Relaxed structures: I4/mmm La2BiO2(101) on Cmcm NiB(110)

3 cells of La2BiO2(101) on 8 of NiB(110), with [13-1] along [1-16]; the film is strained by +4.2% and −0.2% in the plane and −1.7% along its normal. The learned potential PET-MAD placed the film on the substrate, for up to three pairs of terminations. DFT then relaxed up to 6 Å on each side of the interface, with the rest of the substrate held and the rest of the film rigid, and the same atoms of each slab alone.

The interface (64 B, 9 Bi, 18 La, 64 Ni and 18 O atoms), relaxed in r2SCAN+rVV10:
173
Lattice="-8.877 -3.9307 0 5.918 -7.8615 0 0 0 34.56" pbc="T T F"
Ni -3.702 -9.107 6.649
Ni -0.743 -9.107 6.649
Ni 2.216 -9.107 6.649
Ni -6.661 -5.176 6.649
Ni -3.702 -5.176 6.649
Ni -0.743 -5.176 6.649
Ni 2.216 -5.176 6.649
Ni -0.743 -1.245 6.649
B -3.701 -7.123 7.121
B -0.742 -7.123 7.121
B 2.217 -7.123 7.121
B 5.176 -7.123 7.121
B -6.66 -3.192 7.121
B -3.701 -3.192 7.121
B -0.742 -3.192 7.121
B 2.217 -3.192 7.121
B -5.182 -8.068 7.367
B -2.223 -8.068 7.367
B 0.736 -8.068 7.367
B 3.695 -8.068 7.367
B -8.141 -4.137 7.367
B -5.182 -4.137 7.367
B -2.223 -4.137 7.367
B 0.736 -4.137 7.367
Ni -2.221 -10.111 8.296
Ni 0.738 -10.111 8.296
Ni -5.18 -6.181 8.296
Ni -2.221 -6.181 8.296
Ni 0.738 -6.181 8.296
Ni 3.697 -6.181 8.296
Ni -2.221 -2.25 8.296
Ni 0.738 -2.25 8.296
Ni -3.7 -8.112 9.101
Ni -0.741 -8.112 9.101
Ni 2.218 -8.112 9.101
Ni 5.177 -8.112 9.101
Ni -6.659 -4.181 9.101
Ni -3.7 -4.181 9.101
Ni -0.741 -4.181 9.101
Ni 2.218 -4.181 9.101
B -3.701 -10.065 9.83
B -0.742 -10.065 9.83
B -6.66 -6.134 9.83
B -3.701 -6.134 9.83
B -0.742 -6.134 9.83
B 2.217 -6.134 9.83
B -3.701 -2.204 9.83
B -0.742 -2.204 9.83
B -2.222 -11.011 10.198
B -5.181 -7.081 10.198
B -2.222 -7.081 10.198
B 0.737 -7.081 10.198
B 3.696 -7.081 10.198
B -5.181 -3.15 10.198
B -2.222 -3.15 10.198
B 0.737 -3.15 10.198
Ni -2.219 -9.016 10.961
Ni 0.74 -9.016 10.961
Ni -5.178 -5.085 10.961
Ni -2.219 -5.085 10.961
Ni 0.74 -5.085 10.961
Ni 3.699 -5.085 10.961
Ni -2.219 -1.155 10.961
Ni 0.74 -1.155 10.961
Ni 2.215 -7.076 11.745
Ni 2.208 -3.15 11.746
Ni -3.697 -3.136 11.746
Ni -0.733 -3.142 11.749
Ni -3.695 -7.074 11.758
Ni -0.74 -7.078 11.752
Ni 5.184 -7.076 11.762
Ni -6.671 -3.149 11.753
B -3.701 -9.019 12.548
B -0.747 -9.016 12.542
B 2.218 -9.011 12.518
B -6.665 -5.092 12.539
B -3.7 -5.076 12.516
B -0.74 -5.088 12.55
B 2.211 -5.098 12.549
B -0.733 -1.15 12.544
B -2.217 -9.961 12.909
B 0.729 -9.948 12.893
B -5.192 -6.025 12.887
B -2.216 -6.022 12.904
B 0.73 -6.028 12.903
B 3.696 -6.031 12.91
B -2.208 -2.086 12.9
B 0.744 -2.097 12.902
Ni -5.198 -7.977 13.637
Ni -2.211 -7.96 13.646
Ni 0.738 -7.962 13.647
Ni 3.688 -7.961 13.639
Ni -5.18 -4.027 13.633
Ni -2.208 -4.021 13.631
Ni -8.127 -4.034 13.672
Ni 0.735 -4.04 13.666
Ni -3.752 -6.012 14.391
Ni -3.714 -2.061 14.405
Ni -3.681 -9.975 14.471
Ni -0.728 -9.939 14.472
Ni -6.667 -6.025 14.475
Ni -0.722 -6.021 14.491
Ni 2.176 -6.037 14.493
Ni -0.678 -2.058 14.46
B -3.723 -8.074 15.298
B 2.182 -8.003 15.31
B -3.707 -4.107 15.269
B 2.194 -4.104 15.335
B -0.744 -8.015 15.408
B 5.212 -8.024 15.404
B -6.626 -4.088 15.359
B -0.703 -4.102 15.372
B 0.731 -8.955 15.619
B -2.221 -8.945 15.599
B 3.668 -5.096 15.578
B -5.188 -5.048 15.611
B -2.216 -5.018 15.578
B -2.196 -1.098 15.582
B 0.778 -1.095 15.636
B 0.743 -5.043 15.654
Ni -2.326 -6.943 16.113
Ni -2.208 -3.054 16.061
Ni -5.187 -7.073 16.2
Ni 3.664 -7.055 16.237
Ni -5.107 -3.06 16.197
Ni -2.156 -10.899 16.259
Ni 0.74 -6.998 16.345
Ni 0.775 -3.042 16.282
Bi -3.362 -1.81 17.923
Bi -3.957 -5.677 18.012
O -1.474 -10.854 18.224
O 0.005 -6.907 18.227
Bi 3.893 -5.37 18.171
La -0.758 -4.734 18.341
O 0.641 -2.865 18.265
La -1.716 -8.58 18.469
La -0.136 -0.717 18.549
La -5.719 -3.4 19.907
La 1.455 -7.245 19.967
La 2.217 -3.28 19.954
O -0.239 -8.996 20.281
O -7.36 -4.999 20.315
O 0.674 -5.029 20.305
Bi -2.26 -2.342 21.116
Bi -3.176 -6.239 21.169
Bi -4.13 -10.099 21.28
O 0.746 -7.161 22.248
O -6.179 -3.254 22.243
O 1.689 -3.21 22.274
La -0.9 -8.839 22.543
La -7.867 -4.889 22.616
La 0.052 -4.907 22.555
La -5.329 -7.645 23.631
La 2.562 -7.645 23.631
La -4.343 -3.714 23.631
O 0.943 -9.324 24.095
O -5.962 -5.393 24.095
O 1.929 -5.393 24.095
Bi -2.797 -10.423 25.504
Bi -1.81 -6.492 25.504
Bi -0.824 -2.562 25.504
O -5.842 -7.517 26.012
O 2.049 -7.517 26.012
O -4.856 -3.586 26.012
La 0.432 -9.197 26.329
La -6.472 -5.266 26.329
La 1.419 -5.266 26.329
La -4.228 -7.925 27.514
La 3.663 -7.925 27.514
La -3.242 -3.994 27.514
O -4.74 -5.709 27.938
O 3.15 -5.709 27.938
O -3.754 -1.778 27.938

The strained slab of I4/mmm La2BiO2(101) alone (9 Bi, 18 La and 18 O atoms), relaxed in r2SCAN+rVV10:
45
Lattice="-8.877 -3.9307 0 5.918 -7.8615 0 0 0 23.04" pbc="T T F"
Bi -3.955 -5.441 6.562
Bi -3.162 -2.347 6.557
Bi 3.814 -5.852 6.689
O -0.316 -6.919 6.802
O 0.703 -2.861 6.804
O -1.487 -10.737 6.893
La -0.685 -4.668 6.946
La -1.952 -8.506 7.126
La 0.005 -0.684 7.128
La 1.314 -7.328 8.373
La -5.756 -3.3 8.447
La 2.33 -3.293 8.369
O -0.422 -8.908 8.848
O -7.335 -5.004 8.847
O 0.711 -5.028 8.77
Bi -3.163 -5.969 9.611
Bi -2.232 -2.253 9.615
Bi -4.187 -10.003 9.68
O 0.754 -7.136 10.733
O 1.745 -3.198 10.731
O -6.226 -3.182 10.801
La 0.103 -4.877 11.02
La -0.932 -8.778 11.111
La -7.845 -4.884 11.109
La -5.331 -7.592 12.117
La 2.559 -7.592 12.117
La -4.345 -3.661 12.117
O 0.94 -9.27 12.581
O -5.964 -5.34 12.581
O 1.927 -5.34 12.581
Bi -2.799 -10.37 13.991
Bi -1.813 -6.439 13.991
Bi -0.827 -2.508 13.991
O -5.844 -7.463 14.499
O 2.046 -7.463 14.499
O -4.858 -3.533 14.499
La 0.43 -9.143 14.816
La -6.474 -5.212 14.816
La 1.416 -5.212 14.816
La -4.23 -7.872 16
La 3.66 -7.872 16
La -3.244 -3.941 16
O -4.743 -5.655 16.425
O 3.148 -5.655 16.425
O -3.756 -1.724 16.425

The interface (64 B, 9 Bi, 18 La, 64 Ni and 18 O atoms), relaxed in r2SCAN+rVV10:
173
Lattice="-8.877 -3.9307 0 5.918 -7.8615 0 0 0 34.56" pbc="T T F"
Ni -3.702 -9.107 6.871
Ni -0.743 -9.107 6.871
Ni 2.216 -9.107 6.871
Ni -6.661 -5.176 6.871
Ni -3.702 -5.176 6.871
Ni -0.743 -5.176 6.871
Ni 2.216 -5.176 6.871
Ni -0.743 -1.245 6.871
B -3.701 -7.123 7.344
B -0.742 -7.123 7.344
B 2.217 -7.123 7.344
B 5.176 -7.123 7.344
B -6.66 -3.192 7.344
B -3.701 -3.192 7.344
B -0.742 -3.192 7.344
B 2.217 -3.192 7.344
B -5.182 -8.068 7.589
B -2.223 -8.068 7.589
B 0.736 -8.068 7.589
B 3.695 -8.068 7.589
B -8.141 -4.137 7.589
B -5.182 -4.137 7.589
B -2.223 -4.137 7.589
B 0.736 -4.137 7.589
Ni -2.221 -10.111 8.518
Ni 0.738 -10.111 8.518
Ni -5.18 -6.181 8.518
Ni -2.221 -6.181 8.518
Ni 0.738 -6.181 8.518
Ni 3.697 -6.181 8.518
Ni -2.221 -2.25 8.518
Ni 0.738 -2.25 8.518
Ni -3.7 -8.112 9.323
Ni -0.741 -8.112 9.323
Ni 2.218 -8.112 9.323
Ni 5.177 -8.112 9.323
Ni -6.659 -4.181 9.323
Ni -3.7 -4.181 9.323
Ni -0.741 -4.181 9.323
Ni 2.218 -4.181 9.323
B -3.701 -10.065 10.052
B -0.742 -10.065 10.052
B -6.66 -6.134 10.052
B -3.701 -6.134 10.052
B -0.742 -6.134 10.052
B 2.217 -6.134 10.052
B -3.701 -2.204 10.052
B -0.742 -2.204 10.052
B -2.222 -11.011 10.421
B -5.181 -7.081 10.421
B -2.222 -7.081 10.421
B 0.737 -7.081 10.421
B 3.696 -7.081 10.421
B -5.181 -3.15 10.421
B -2.222 -3.15 10.421
B 0.737 -3.15 10.421
Ni -2.219 -9.016 11.183
Ni 0.74 -9.016 11.183
Ni -5.178 -5.085 11.183
Ni -2.219 -5.085 11.183
Ni 0.74 -5.085 11.183
Ni 3.699 -5.085 11.183
Ni -2.219 -1.155 11.183
Ni 0.74 -1.155 11.183
Ni -3.704 -7.074 11.978
Ni -0.734 -7.068 11.962
Ni 2.222 -7.077 11.985
Ni 5.162 -7.068 11.987
Ni -6.657 -3.141 11.96
Ni -3.693 -3.137 11.969
Ni -0.741 -3.14 11.981
Ni 2.214 -3.145 11.961
B -0.745 -9.006 12.735
B -6.664 -5.095 12.747
B -3.693 -5.067 12.736
B -3.704 -8.996 12.796
B 2.224 -9.008 12.776
B -0.738 -5.081 12.771
B 2.216 -5.09 12.769
B -0.747 -1.149 12.781
B -2.235 -9.95 13.118
B 0.743 -9.938 13.117
B -5.172 -6.026 13.112
B -2.213 -6.007 13.107
B 0.732 -6.018 13.136
B 3.71 -6.036 13.148
B -2.217 -2.087 13.143
B 0.73 -2.099 13.127
Ni -5.213 -7.978 13.85
Ni -2.2 -7.956 13.84
Ni -8.136 -4.045 13.842
Ni -5.183 -4.019 13.823
Ni 3.701 -7.97 13.91
Ni 0.725 -7.947 13.862
Ni -2.196 -4.007 13.89
Ni 0.742 -4.035 13.868
Ni -0.767 -9.945 14.613
Ni -3.67 -5.924 14.602
Ni -3.665 -9.947 14.701
Ni -6.645 -6.056 14.665
Ni -0.813 -6.013 14.718
Ni 2.237 -6.026 14.685
Ni -3.692 -2.064 14.697
Ni -0.755 -2.065 14.72
B -6.652 -4.113 15.414
B -0.778 -8.011 15.536
B 2.226 -4.071 15.529
B 2.237 -8.03 15.623
B -3.716 -4.096 15.593
B 0.715 -8.951 15.729
B -5.167 -5.062 15.723
B -0.786 -4.148 15.688
B 5.218 -8.115 15.761
B 0.725 -5.032 15.766
B 0.782 -1.121 15.801
B -2.153 -9.01 15.854
B -2.271 -5.089 15.948
B 3.61 -5.072 15.921
B -2.216 -1.121 15.986
Ni -4.982 -7.055 16.236
Ni -2.418 -7.089 16.304
Ni 0.737 -6.981 16.344
Ni -5.214 -3.051 16.32
Ni -2.156 -10.957 16.428
B -3.705 -8.638 16.373
Ni 3.751 -7.006 16.419
Ni -2.26 -3.094 16.4
Ni 0.692 -3.073 16.39
O -0.679 -10.575 17.897
O 0.454 -6.701 18.231
O 1.206 -2.765 18.214
La -6.157 -4.998 18.346
La 0.971 -8.93 18.544
La 1.922 -4.961 18.467
La -1.569 -6.184 19.306
La -2.602 -10.064 19.374
La -0.711 -2.23 19.361
O -0.992 -8.447 19.807
O -0.101 -4.477 19.811
O -8.026 -4.424 19.771
Bi -4.082 -3.742 20.838
Bi 2.934 -7.308 20.922
Bi -4.938 -7.115 20.863
O -2.113 -10.203 21.715
O -1.111 -6.31 21.71
O -0.175 -2.353 21.698
La -0.493 -8.526 22.121
La -7.436 -4.6 22.069
La 0.466 -4.609 22.079
La -3.839 -9.785 23.336
La -2.852 -5.854 23.336
La -1.866 -1.924 23.336
O -2.204 -8.1 23.642
O -1.217 -4.169 23.642
O -0.231 -0.238 23.642
Bi -6.194 -7.03 24.841
Bi 1.697 -7.03 24.841
Bi -5.207 -3.099 24.841
O -3.294 -9.915 25.592
O -2.307 -5.985 25.592
O -1.321 -2.054 25.592
La -1.654 -8.243 26.005
La -8.559 -4.312 26.005
La -0.668 -4.312 26.005
La -3.814 -5.597 27.348
La 4.077 -5.597 27.348
La -2.828 -1.667 27.348
O -3.284 -7.817 27.582
O 4.606 -7.817 27.582
O -2.298 -3.887 27.582
Bi 0.883 -6.831 27.734
Bi -6.022 -2.9 27.734
Bi 1.869 -2.9 27.734

The strained slab of I4/mmm La2BiO2(101) alone (9 Bi, 18 La and 18 O atoms), relaxed in r2SCAN+rVV10:
45
Lattice="-8.877 -3.9307 0 5.918 -7.8615 0 0 0 23.04" pbc="T T F"
O -0.798 -10.565 6.678
O 0.187 -6.633 6.677
O 1.169 -2.702 6.677
La 0.699 -8.851 7.099
La -6.21 -4.921 7.099
La 1.681 -4.919 7.098
La -1.582 -6.185 8.25
La -2.567 -10.111 8.25
La -0.598 -2.251 8.251
O -0.96 -8.43 8.567
O -7.866 -4.498 8.567
O 0.024 -4.498 8.566
Bi -4.848 -7.401 9.194
Bi 3.03 -7.41 9.212
Bi -3.867 -3.457 9.211
O -2.015 -10.249 10.469
O -1.028 -6.318 10.47
O -0.039 -2.388 10.47
La -0.412 -8.563 10.953
La -7.319 -4.631 10.951
La 0.572 -4.633 10.951
La -3.876 -9.782 12.001
La -2.89 -5.851 12.001
La -1.904 -1.921 12.001
O -2.241 -8.097 12.306
O -1.255 -4.166 12.306
O -0.269 -0.235 12.306
Bi -6.231 -7.027 13.505
Bi 1.659 -7.027 13.505
Bi -5.245 -3.096 13.505
O -3.331 -9.912 14.257
O -2.345 -5.981 14.257
O -1.359 -2.051 14.257
La -1.692 -8.24 14.669
La -0.706 -4.309 14.669
La 0.281 -0.378 14.669
La -3.852 -5.594 16.013
La 4.039 -5.594 16.013
La -2.865 -1.663 16.013
O -3.322 -7.814 16.246
O 4.569 -7.814 16.246
O -2.336 -3.883 16.246
Bi 0.845 -6.828 16.399
Bi -6.059 -2.897 16.399
Bi 1.831 -2.897 16.399
